Relaxed structures: PbCdBr2I2

Sheets with different numbers of (100) layers were taken from layered PbCdBr2I2, stacked as in the bulk. Indices refer to the conventional cell of the ordered crystal (C2/m). Each sheet stands free in vacuum, and its atoms and in-plane lattice relaxed.

PbCdBr2I2 (C2/m), relaxed in r2SCAN+D3(BJ):
{"group": "C2/m", "cell": {"a": 15.186, "b": 4.3, "c": 7.572, "beta": 118.82}, "sites": [["Br", "4i", 0.1194, 0.5, 0.3053], ["Cd", "2d", 0, 0.5, 0.5], ["I", "4i", 0.1337, 0, 0.7731], ["Pb", "2a", 0, 0, 0]]}

PbCdBr2I2 (C2/m), relaxed in rVV10:
{"group": "C2/m", "cell": {"a": 15.035, "b": 4.346, "c": 7.649, "beta": 119.82}, "sites": [["Br", "4i", 0.1252, 0.5, 0.3104], ["Cd", "2d", 0, 0.5, 0.5], ["I", "4i", 0.1386, 0, 0.7788], ["Pb", "2a", 0, 0, 0]]}

A sheet of PbCdBr2I2 (C2/m), 1 layer, relaxed in r2SCAN+D3(BJ):
6
Lattice="7.5548 0 0 0 4.3035 0 0 0 16.6165" pbc="T T F"
I 2.688 0 6.513
Br 6.126 2.152 6.719
Pb 0 0 8.308
Cd 3.777 2.152 8.308
Br 1.429 2.152 9.897
I 4.867 0 10.103

A sheet of PbCdBr2I2 (C2/m), 1 layer, relaxed in rVV10:
6
Lattice="7.607 0 0 0 4.3346 0 0 0 16.6165" pbc="T T F"
I 2.709 0 6.479
Br 6.183 2.167 6.669
Pb 0 0 8.308
Cd 3.804 2.167 8.308
Br 1.424 2.167 9.947
I 4.898 0 10.138

A sheet of PbCdBr2I2 (C2/m), 2 layers, relaxed in r2SCAN+D3(BJ):
12
Lattice="7.5602 0 0 0 4.3031 0 0 0 23.1384" pbc="T T F"
I 2.684 0 6.438
Br 6.154 2.152 6.671
Cd 3.782 2.152 8.221
Pb 0.016 0 8.272
Br 1.457 2.152 9.848
I 4.861 0 10.013
I 6.565 2.152 13.126
Br 2.408 0 13.29
Cd 0.084 0 14.918
Pb 3.849 2.152 14.866
Br 5.271 0 16.467
I 1.181 2.152 16.7

A sheet of PbCdBr2I2 (C2/m), 2 layers, relaxed in rVV10:
12
Lattice="7.6201 0 0 0 4.3399 0 0 0 23.1384" pbc="T T F"
I 2.715 0 6.45
Br 6.227 2.17 6.673
Pb 0.025 0 8.323
Cd 3.819 2.17 8.264
Br 1.465 2.17 9.946
I 4.903 0 10.095
I 6.613 2.17 13.044
Br 2.431 0 13.192
Pb 3.871 2.17 14.816
Cd 0.076 0 14.875
Br 5.289 0 16.466
I 1.181 2.17 16.688

A sheet of PbCdBr2I2 (C2/m), 3 layers, relaxed in r2SCAN+D3(BJ):
18
Lattice="7.5632 0 0 0 4.3021 0 0 0 29.6603" pbc="T T F"
I 2.674 0 6.363
Br 6.145 2.151 6.596
Cd 3.772 2.151 8.145
Pb 0.005 0 8.198
Br 1.448 2.151 9.774
I 4.852 0 9.937
I 6.562 2.151 13.05
Br 2.433 0 13.241
Cd 0.085 0 14.83
Pb 3.867 2.151 14.83
Br 5.301 0 16.42
I 1.172 2.151 16.611
I 2.882 0 19.723
Br 6.286 2.151 19.886
Pb 0.165 0 21.463
Cd 3.962 2.151 21.515
Br 1.588 2.151 23.064
I 5.06 0 23.297

A sheet of PbCdBr2I2 (C2/m), 3 layers, relaxed in rVV10:
18
Lattice="7.626 0 0 0 4.3406 0 0 0 29.6603" pbc="T T F"
I 2.716 0 6.438
Br 6.235 2.17 6.664
Cd 3.824 2.17 8.249
Pb 0.027 0 8.314
Br 1.47 2.17 9.935
I 4.907 0 10.079
I 6.619 2.17 13.015
Br 2.467 0 13.193
Cd 0.086 0 14.83
Pb 3.899 2.17 14.83
Br 5.331 0 16.468
I 1.179 2.17 16.646
I 2.891 0 19.581
Br 6.327 2.17 19.725
Pb 0.145 0 21.346
Cd 3.974 2.17 21.411
Br 1.563 2.17 22.997
I 5.081 0 23.222

A sheet of PbCdBr2I2 (C2/m), 4 layers, relaxed in r2SCAN+D3(BJ):
24
Lattice="7.5707 0 0 0 4.3058 0 0 0 36.1822" pbc="T T F"
I 2.686 0 6.4
Br 6.165 2.153 6.637
Pb 0.017 0 8.236
Cd 3.786 2.153 8.178
Br 1.463 2.153 9.806
I 4.865 0 9.966
I 6.57 2.153 13.027
Br 2.437 0 13.22
Cd 0.086 0 14.801
Pb 3.873 2.153 14.804
Br 5.309 0 16.388
I 1.173 2.153 16.574
I 2.869 0 19.609
Br 6.303 2.153 19.794
Pb 0.169 0 21.379
Cd 3.956 2.153 21.381
Br 1.604 2.153 22.963
I 5.042 0 23.155
I 6.747 2.153 26.217
Br 2.579 0 26.376
Pb 4.024 2.153 27.947
Cd 0.255 0 28.004
Br 5.447 0 29.545
I 1.356 2.153 29.783

A sheet of PbCdBr2I2 (C2/m), 4 layers, relaxed in rVV10:
24
Lattice="7.6308 0 0 0 4.3419 0 0 0 36.1822" pbc="T T F"
I 2.717 0 6.428
Br 6.237 2.171 6.654
Cd 3.824 2.171 8.239
Pb 0.026 0 8.303
Br 1.47 2.171 9.924
I 4.909 0 10.068
I 6.624 2.171 13.001
Br 2.47 0 13.181
Cd 0.087 0 14.815
Pb 3.903 2.171 14.818
Br 5.338 0 16.456
I 1.18 2.171 16.629
I 2.894 0 19.553
Br 6.367 2.171 19.727
Pb 0.17 0 21.364
Cd 3.987 2.171 21.367
Br 1.603 2.171 23.002
I 5.08 0 23.182
I 6.795 2.171 26.115
Br 2.603 0 26.258
Cd 0.249 0 27.944
Pb 4.048 2.171 27.879
Br 5.467 0 29.528
I 1.357 2.171 29.754
